Relaxed structures: La(111) on Al-ended Ti2AlC(0001) (211 MAX structure)

The metal film is strained to fit the substrate, and the learned potential PET-MAD placed it. DFT then relaxed the substrate's upper half and the film's two nearest planes, with the rest of the film rigid.

The strained film alone (36 La atoms), relaxed in r2SCAN+rVV10:
36
Lattice="-3.0494 10.5635 0 -10.673 2.6409 0 0 0 34.279" pbc="T T F"
La -0.972 3.034 19.695
La -4.464 3.773 19.732
La -2.123 6.414 19.735
La -5.52 7.42 19.743
La -9.062 8.131 19.716
La -2.939 9.94 19.71
La -8.265 4.65 19.766
La -6.679 10.818 19.767
La -10.125 11.836 19.754
La -1.5 0.887 22.536
La -6.076 5.297 22.522
La -10.653 9.684 22.542
La -5.044 1.769 22.661
La -8.622 2.641 22.688
La -2.531 4.419 22.683
La -9.647 6.159 22.684
La -3.543 7.932 22.671
La -7.094 8.809 22.651
La -3.033 2.356 25.714
La -6.591 3.236 25.714
La -10.149 4.116 25.714
La -4.05 5.877 25.714
La -7.608 6.757 25.714
La -11.165 7.637 25.714
La -5.066 9.398 25.714
La -8.624 10.278 25.714
La -12.182 11.159 25.714
La -1 2.942 28.734
La -4.558 3.823 28.734
La -8.116 4.703 28.734
La -2.017 6.464 28.734
La -5.575 7.344 28.734
La -9.132 8.224 28.734
La -3.033 9.985 28.734
La -6.591 10.865 28.734
La -10.149 11.745 28.734

The substrate's slab alone (26 Al, 26 C and 52 Ti atoms), relaxed in r2SCAN+rVV10:
104
Lattice="-3.0494 10.5635 0 -10.673 2.6409 0 0 0 34.279" pbc="T T F"
Ti -6.099 1.761 5.5
Ti -3.05 1.761 5.5
Ti -10.674 4.401 5.5
Ti -7.624 4.401 5.5
Ti -4.575 4.401 5.5
Ti -1.525 4.401 5.5
Ti -9.149 7.042 5.5
Ti -6.099 7.042 5.5
Ti -3.05 7.042 5.5
Ti -10.674 9.683 5.5
Ti -7.624 9.683 5.5
Ti -4.575 9.683 5.5
Ti -12.198 12.324 5.5
C -0.001 0 6.618
C -7.624 2.641 6.618
C -4.575 2.641 6.618
C -1.525 2.641 6.618
C -9.149 5.281 6.618
C -6.099 5.281 6.618
C -3.05 5.281 6.618
C -10.674 7.922 6.618
C -7.624 7.922 6.618
C -4.575 7.922 6.618
C -12.198 10.563 6.618
C -9.149 10.563 6.618
C -6.099 10.563 6.618
Ti -1.525 0.88 7.792
Ti -9.149 3.52 7.792
Ti -6.099 3.52 7.792
Ti -3.05 3.52 7.792
Ti -10.674 6.161 7.792
Ti -7.624 6.161 7.792
Ti -4.575 6.161 7.792
Ti -12.198 8.802 7.792
Ti -9.149 8.802 7.792
Ti -6.099 8.802 7.792
Ti -3.05 8.802 7.792
Ti -10.674 11.443 7.792
Ti -7.624 11.443 7.792
Al -6.099 1.761 10.059
Al -3.049 1.761 10.059
Al -10.673 4.401 10.059
Al -7.624 4.401 10.059
Al -4.574 4.401 10.059
Al -1.525 4.401 10.059
Al -9.148 7.042 10.059
Al -6.099 7.042 10.059
Al -3.049 7.042 10.059
Al -10.673 9.683 10.059
Al -7.623 9.683 10.059
Al -4.574 9.683 10.059
Al -12.198 12.324 10.059
Ti -1.525 0.88 12.334
Ti -9.148 3.521 12.334
Ti -6.099 3.521 12.334
Ti -3.049 3.521 12.334
Ti -10.673 6.162 12.334
Ti -7.623 6.162 12.334
Ti -4.574 6.162 12.334
Ti -12.198 8.803 12.334
Ti -9.148 8.803 12.334
Ti -6.099 8.803 12.334
Ti -3.049 8.803 12.334
Ti -10.673 11.444 12.334
Ti -7.624 11.444 12.334
C 0 0 13.472
C -7.624 2.641 13.472
C -4.574 2.641 13.472
C -1.525 2.641 13.472
C -9.149 5.282 13.472
C -6.099 5.282 13.472
C -3.05 5.282 13.472
C -10.673 7.923 13.472
C -7.624 7.923 13.472
C -4.574 7.923 13.472
C -12.198 10.564 13.472
C -9.149 10.564 13.472
C -6.099 10.564 13.472
Ti -6.099 1.761 14.634
Ti -3.05 1.761 14.634
Ti -10.674 4.402 14.634
Ti -7.624 4.402 14.634
Ti -4.575 4.402 14.634
Ti -1.525 4.402 14.634
Ti -9.149 7.043 14.634
Ti -6.099 7.042 14.634
Ti -3.05 7.043 14.634
Ti -10.674 9.683 14.634
Ti -7.624 9.683 14.634
Ti -4.575 9.683 14.634
Ti -12.198 12.324 14.634
Al -1.525 0.88 16.864
Al -9.149 3.521 16.864
Al -6.099 3.521 16.864
Al -3.05 3.521 16.864
Al -10.673 6.162 16.864
Al -7.624 6.162 16.864
Al -4.575 6.162 16.864
Al -12.198 8.803 16.864
Al -9.149 8.803 16.864
Al -6.099 8.803 16.864
Al -3.05 8.803 16.864
Al -10.673 11.444 16.864
Al -7.624 11.444 16.864

The strained film alone (36 La atoms), relaxed in r2SCAN+rVV10:
36
Lattice="-3.0494 10.5635 0 -10.673 2.6409 0 0 0 34.279" pbc="T T F"
La -1.039 2.778 19.14
La -4.596 3.658 19.14
La -8.154 4.539 19.14
La -2.055 6.299 19.14
La -5.613 7.18 19.14
La -9.17 8.06 19.14
La -3.072 9.82 19.14
La -6.629 10.701 19.14
La -10.187 11.581 19.14
La -1.555 0.721 22.074
La -5.112 1.602 22.074
La -8.67 2.482 22.074
La -2.571 4.243 22.074
La -6.129 5.123 22.074
La -9.686 6.003 22.074
La -3.587 7.764 22.074
La -7.145 8.644 22.074
La -10.703 9.524 22.074
La -3.074 2.199 25.148
La -6.631 3.079 25.148
La -10.189 3.959 25.148
La -4.09 5.72 25.148
La -7.648 6.6 25.148
La -11.205 7.48 25.148
La -5.107 9.241 25.148
La -8.664 10.121 25.148
La -12.222 11.001 25.148
La -1.041 2.785 28.168
La -4.598 3.666 28.168
La -8.156 4.546 28.168
La -2.057 6.307 28.168
La -5.615 7.187 28.168
La -9.172 8.067 28.168
La -3.074 9.828 28.168
La -6.631 10.708 28.168
La -10.189 11.588 28.168
